Relaxed surfaces of LiSnCuBeS4 (I-4)

Miller indices refer to the conventional cell with roughly a = 5.4 Å, c = 10.4 Å. A slab's termination, or an adsorbate's site, needn't be the most stable one. Unless it was free, the lattice is the bulk crystal's, which may come from another functional.

A (101) slab (3 Be, 3 Cu, 3 Li, 12 S and 3 Sn atoms), relaxed in r2SCAN with the first 8 atoms held:
24
Lattice="5.3644 0 0 -2.6822 5.8995 0 0 0 28.0281" pbc="T T F"
Li 2.682 3.461 11.918
S 1.278 1.593 12.36
Cu 0 5.801 13.112
S -1.44 4.125 13.833
Sn 0 2.241 14.307
S 4.086 0.284 14.924
Be 2.682 4.581 15.501
S 1.44 2.962 16.11
Li 2.73 5.613 7.325
S 1.166 3.972 7.45
Cu 2.379 2.585 8.744
S 1.252 0.625 9.038
Sn 0.097 4.661 9.508
S 4.12 2.721 10.1
Be 0.015 1.099 10.764
S 1.438 5.415 11.351
Li 2.66 0.983 16.722
S -1.461 5.057 17.131
Cu 0.019 3.425 17.912
S 3.976 1.695 18.537
Sn 2.663 5.649 19.181
Be 2.355 1.999 19.744
S 1.316 3.753 19.782
S 1.532 0.499 20.786

A (110) slab (6 Be, 6 Cu, 6 Li, 24 S and 6 Sn atoms), relaxed in r2SCAN with the first 24 atoms held:
48
Lattice="7.5864 0 0 0 10.5089 0 0 0 25.6596" pbc="T T F"
S 5.664 1.462 10.819
S 1.871 6.717 10.819
Sn 0 0 10.933
Li 3.793 0 10.933
Li 0 5.254 10.933
Sn 3.793 5.254 10.933
S 1.922 1.462 11.047
S 5.715 6.717 11.047
Be 1.897 2.627 12.83
Cu 5.69 2.627 12.83
S 0.114 3.792 12.804
Cu 1.897 7.882 12.83
Be 5.69 7.882 12.83
S 3.907 9.047 12.804
S 3.679 3.792 12.855
S 7.472 9.047 12.855
S 1.871 1.462 14.612
S 5.664 6.717 14.612
Li 0 0 14.726
Sn 3.793 0 14.726
Sn 0 5.254 14.726
Li 3.793 5.254 14.726
S 5.715 1.462 14.841
S 1.922 6.717 14.841
S 5.602 1.705 7.189
Li 5.873 9.962 7.581
Sn 3.277 1.013 7.706
S 0.001 5.706 7.951
S 3.758 9.284 8.688
Be 5.789 2.759 8.94
S 4.024 3.986 8.914
S 0.087 9.05 8.925
S 0.078 3.888 9.045
Be 0.81 7.112 9.139
Cu 2.08 2.856 9.234
Cu 5.569 8.311 9.498
Cu 2.018 3.056 16.162
Cu 5.507 8.111 16.426
Be 6.776 1.858 16.521
S 7.508 9.143 16.615
S 7.5 3.795 16.734
Be 1.797 8.013 16.719
S 3.562 9.241 16.745
S 3.829 4.03 16.972
S 7.586 0.452 17.709
Sn 4.309 6.267 17.954
Li 1.714 4.707 18.078
S 1.985 6.96 18.471

A (101) slab (6 Be, 6 Cu, 6 Li, 24 S and 6 Sn atoms), relaxed in r2SCAN with the first 20 atoms held:
48
Lattice="6.4806 0 0 -2.0401 9.7667 0 0 0 28.6137" pbc="T T F"
Li 4.26 1.009 11.918
Li 0 5.893 11.918
S 3.142 3.06 12.36
S -1.119 7.944 12.36
Cu 1.02 2.483 13.112
Cu 3.24 7.366 13.112
S 0.09 4.487 13.833
S 2.311 9.37 13.833
Sn 4.26 3.956 14.307
Sn 0 8.839 14.307
S 0.788 1.046 14.924
S 3.008 5.929 14.924
Be 5.28 0.546 15.501
Be 1.02 5.429 15.501
S 4.321 2.347 16.11
S 0.061 7.23 16.11
Li 2.04 2.019 16.696
Li 4.26 6.902 16.696
S 0.921 4.07 17.138
S 3.142 8.953 17.138
Li 0.023 0.069 7.32
S 1.068 6.924 7.515
S 5.357 2.051 7.587
Cu -0.693 6.55 8.807
Cu 3.526 1.728 8.864
S 2.301 3.601 9.003
S 4.464 8.371 9.114
Sn 2.101 7.751 9.431
Sn 0.022 2.956 9.459
S 2.972 0.02 10.175
S 5.212 4.899 10.183
Be 3.193 4.467 10.684
Be -1.064 9.372 10.724
S 0.049 1.382 11.355
S 2.274 6.247 11.363
Cu 5.299 3.435 17.897
Cu 1.075 8.295 17.851
S 2.229 0.534 18.649
S 4.287 5.442 18.588
Sn 6.308 0.23 19.016
Sn 1.954 4.932 19.125
Be 3.105 2 19.754
Be -1.35 6.804 19.778
S 0.695 6.925 19.773
S 5.126 2.148 19.874
Li 1.878 8.648 20.741
S 2.065 3.312 20.841
S 4.233 8.314 20.787

A (123) slab (6 Be, 6 Cu, 6 Li, 24 S and 6 Sn atoms), relaxed in r2SCAN with the first 19 atoms held:
48
Lattice="6.4806 0 0 -2.2202 11.7879 0 0 0 25.9098" pbc="T T F"
S 3.293 3.61 10.852
Cu 3.06 11.562 11.099
S -0.241 1.888 11.212
Sn -0.18 9.731 11.594
S 3.159 0.046 12.008
Be 3.06 7.9 12.088
S 3.99 9.804 12.301
Li -0.18 6.069 12.583
S 1.072 8.075 12.832
Cu 3.06 4.238 13.078
S 4.02 6.352 13.192
Sn -0.18 2.407 13.573
S 0.939 4.51 13.987
Be 3.06 0.576 14.068
S 3.99 2.48 14.281
Li 4.08 10.533 14.563
S 1.072 0.751 14.811
Cu 0.84 8.702 15.057
S 1.799 10.816 15.171
Sn 4.359 0.842 7.08
S 2.181 4.611 7.218
Cu 0.979 2.853 7.699
S 5.266 2.992 8.034
S 1.916 0.86 8.151
Be -1.346 11.007 8.629
Li 2.03 9.022 8.698
S 3.154 11.032 8.839
S -0.299 9.267 9.176
Sn 2.071 5.19 9.505
Cu -1.21 7.236 9.659
S 3.063 7.378 10.008
Be 5.249 3.425 10.064
S -0.239 5.35 10.29
Li 2.071 1.587 10.488
Sn 4.062 6.79 15.586
S -1.267 8.938 15.925
Be 0.774 4.91 16.085
S 1.726 6.9 16.231
Li 3.927 3.212 16.68
S 5.298 5.216 16.846
Cu 0.783 1.458 17.102
S 1.613 3.508 17.277
Sn 1.813 11.431 17.535
Be -1.666 9.929 17.65
S 5.171 1.658 17.994
S -0.49 11.429 18.33
Li 1.922 7.707 18.382
S 3.092 9.694 18.689

A (112) slab (4 Be, 4 Cu, 4 Li, 16 S and 4 Sn atoms), relaxed in r2SCAN with the first 16 atoms held:
32
Lattice="6.4806 0 0 0 7.5864 0 0 0 24.4551" pbc="T T F"
S 0.921 1.871 10.216
S 0.788 5.715 10.401
S 4.351 3.907 10.462
S 4.321 7.472 10.503
Li 2.04 0 11.164
Cu 5.28 1.897 11.164
Sn 2.04 3.793 11.164
Be 5.28 5.69 11.164
S 5.182 5.664 13.291
S 2.13 0.114 13.537
S 5.048 1.922 13.476
S 2.101 3.679 13.578
Sn 6.3 0 14.24
Be 3.06 1.897 14.24
Li 6.3 3.793 14.24
Cu 3.06 5.69 14.24
S 3.142 5.7 7.135
S 0.152 0.149 7.369
S 3.093 1.967 7.351
S 0.324 3.724 7.411
Sn 4.269 0.019 8.035
Li 4.416 3.85 7.957
Cu 1.017 5.711 8.008
Be 1.123 1.946 8.06
S 3.055 1.873 16.332
S 2.856 5.597 16.556
Cu 0.857 1.895 16.724
S 6.291 3.856 16.744
S 6.363 7.401 16.695
Be 0.872 5.558 16.764
Li 4.014 7.506 17.05
Sn 3.937 3.694 17.856
